Relaxed surfaces of CuAl2 (Fm-3m)

Miller indices refer to the conventional cell with roughly a = 5.7 Å. A slab's termination, or an adsorbate's site, needn't be the most stable one. Unless it was free, the lattice is the bulk crystal's, which may come from another functional.

A (111) slab (10 Al and 5 Cu atoms), relaxed in r2SCAN:
15
Lattice="4.055 0 0 -2.0275 3.5117 0 0 0 29.0389" pbc="T T F"
Al 2.027 1.171 7.187
Cu 0 0 7.858
Al 0 2.341 8.688
Al 0 0 10.338
Cu 0 2.341 11.209
Al 2.027 1.171 12.014
Al 0 2.341 13.691
Cu 2.027 1.171 14.519
Al 0 0 15.348
Al 2.027 1.171 17.025
Cu 0 0 17.83
Al 0 2.341 18.701
Al 0 0 20.351
Cu 0 2.341 21.181
Al 2.027 1.171 21.852

A (110) slab (16 Al and 8 Cu atoms), relaxed in r2SCAN:
24
Lattice="4.055 0 0 0 5.7346 0 0 0 28.3324" pbc="T T F"
Cu 0 0 7.097
Al 2.027 1.43 7.106
Al 2.027 4.304 7.106
Al 0 1.436 9.099
Cu 2.027 2.867 9.118
Al 0 4.299 9.099
Cu 0 0 11.129
Al 2.027 1.423 11.137
Al 2.027 4.311 11.137
Cu 2.027 2.867 13.141
Al 0 1.434 13.161
Al 0 4.301 13.161
Cu 0 0 15.191
Al 2.027 1.434 15.171
Al 2.027 4.301 15.171
Al 0 1.444 17.196
Cu 2.027 2.867 17.204
Al 0 4.29 17.196
Cu 0 0 19.214
Al 2.027 1.431 19.233
Al 2.027 4.303 19.233
Al 0 1.437 21.226
Cu 2.027 2.867 21.235
Al 0 4.298 21.226

A (331) slab (20 Al and 10 Cu atoms), relaxed in r2SCAN:
30
Lattice="4.055 0 0 2.0275 8.8376 0 0 0 26.6383" pbc="T T F"
Al 2.021 1.249 7.336
Cu 2.02 8.765 7.462
Al 4.048 7.357 7.753
Al 4.047 4.678 8.413
Cu 2.021 3.295 8.698
Al 4.05 1.937 8.996
Al 2.021 7.893 9.719
Cu 4.05 6.516 10.082
Al 2.023 5.111 10.369
Al 2.024 2.33 11.012
Cu 4.053 0.953 11.323
Al 4.055 8.412 11.672
Al 4.053 5.562 12.345
Cu 2.027 4.174 12.685
Al 4.056 2.78 12.995
Al 4.054 0.011 13.644
Cu 4.056 7.455 13.953
Al 2.029 6.066 14.293
Al 2.028 3.217 14.966
Cu 4.057 1.838 15.315
Al 2.031 0.461 15.626
Al 4.059 6.517 16.269
Cu 2.032 5.112 16.556
Al 4.062 3.735 16.919
Al 4.06 0.854 17.643
Cu 4.061 8.334 17.94
Al 2.036 6.951 18.225
Al 2.034 4.271 18.885
Cu 4.062 2.863 19.176
Al 2.034 1.542 19.303

A (210) slab (20 Al and 10 Cu atoms), relaxed in r2SCAN:
30
Lattice="5.7346 0 0 -2.8673 6.4115 0 0 0 26.963" pbc="T T F"
Cu 0.003 3.967 7.847
Al 1.398 2.066 8.288
Al 4.341 2.064 8.295
Al -0.006 6.325 8.456
Cu 0.005 0.051 8.952
Al -1.522 4.454 9.682
Al 1.523 4.456 9.682
Cu 2.867 2.518 10.319
Al 1.404 0.658 10.933
Al 4.331 0.658 10.931
Cu 0 5.135 11.522
Al -1.424 3.208 12.213
Al 1.424 3.211 12.213
Cu 0 1.282 12.844
Al -1.422 5.772 13.482
Al 1.422 5.769 13.481
Cu 2.867 3.847 14.119
Al 4.291 1.921 14.749
Al 1.443 1.918 14.75
Cu 0 6.406 15.441
Al -1.464 4.472 16.032
Al 1.464 4.472 16.03
Cu 0 2.611 16.644
Al 1.344 0.673 17.281
Al 4.389 0.675 17.281
Cu 2.863 5.078 18.011
Al 0.006 5.216 18.507
Al 1.47 3.063 18.675
Al 4.261 3.065 18.668
Cu 2.864 1.162 19.116

A (311) slab (54 Al and 27 Cu atoms), relaxed in r2SCAN:
81
Lattice="7.0234 0 0 3.5117 11.647 0 0 0 30.5659" pbc="T T F"
Al 3.703 3.573 7.962
Cu 1.327 3.703 8.429
Cu 2.583 7.88 8.523
Cu 3.707 11.627 8.529
Al 2.34 1.334 8.647
Al 4.87 0.806 8.695
Al 6.007 4.518 8.812
Al 7.256 8.394 8.852
Al 4.736 9.194 8.896
Al 8.314 5.949 9.491
Al 9.261 10.034 9.616
Al 7.005 2.132 9.737
Cu 6.897 10.677 9.87
Cu 5.922 6.722 10.016
Cu 4.724 2.815 10.172
Al 2.418 3.518 10.617
Al 3.584 7.316 10.62
Al 4.693 11.334 10.733
Al 3.555 1.046 11.401
Al 4.747 4.945 11.355
Al 5.904 8.827 11.404
Cu 2.335 5.633 11.81
Cu 3.481 9.516 11.768
Cu 1.188 1.786 11.888
Al 7.051 6.354 12.226
Al 8.165 10.249 12.214
Al 5.87 2.477 12.315
Al 9.35 7.76 13.112
Al 7.01 0.001 13.17
Al 8.196 3.897 13.165
Cu 5.862 4.606 13.549
Cu 7.026 8.481 13.531
Cu 4.685 0.689 13.556
Al 2.354 1.407 14.022
Al 3.52 5.287 13.986
Al 4.681 9.176 13.971
Al 5.86 6.712 14.842
Al 7.027 10.583 14.843
Al 4.692 2.823 14.86
Cu 2.351 3.532 15.306
Cu 3.502 7.41 15.26
Cu 4.682 11.294 15.283
Al 5.849 0.358 15.723
Al 7.017 4.23 15.724
Al 8.185 8.118 15.706
Al 3.498 9.534 16.544
Al 1.172 1.765 16.595
Al 2.332 5.654 16.58
Cu 5.85 2.461 17.035
Cu 7.014 6.335 17.017
Cu 8.191 10.252 17.01
Al 4.68 7.044 17.401
Al 5.866 10.94 17.396
Al 3.526 3.181 17.454
Al 5.825 4.588 18.34
Al 7.006 8.465 18.251
Al 4.711 0.692 18.352
Cu 4.665 9.156 18.678
Cu 2.372 1.426 18.798
Cu 3.518 5.308 18.756
Al 6.972 2.114 19.162
Al 8.13 5.996 19.211
Al 9.322 9.895 19.164
Al 4.671 11.254 19.833
Al 2.269 3.626 19.946
Al 3.435 7.423 19.949
Cu 8.152 8.126 20.393
Cu 6.954 4.219 20.55
Cu 5.979 0.264 20.696
Al 5.871 8.809 20.829
Al 3.615 0.907 20.95
Al 4.562 4.992 21.075
Al 1.117 1.747 21.67
Al 5.62 2.547 21.714
Al 6.869 6.423 21.754
Al 3.512 9.607 21.919
Al 8.006 10.135 21.871
Cu 3.27 3.061 22.043
Cu 5.658 10.961 22.037
Cu 4.526 7.238 22.137
Al 9.173 7.368 22.604
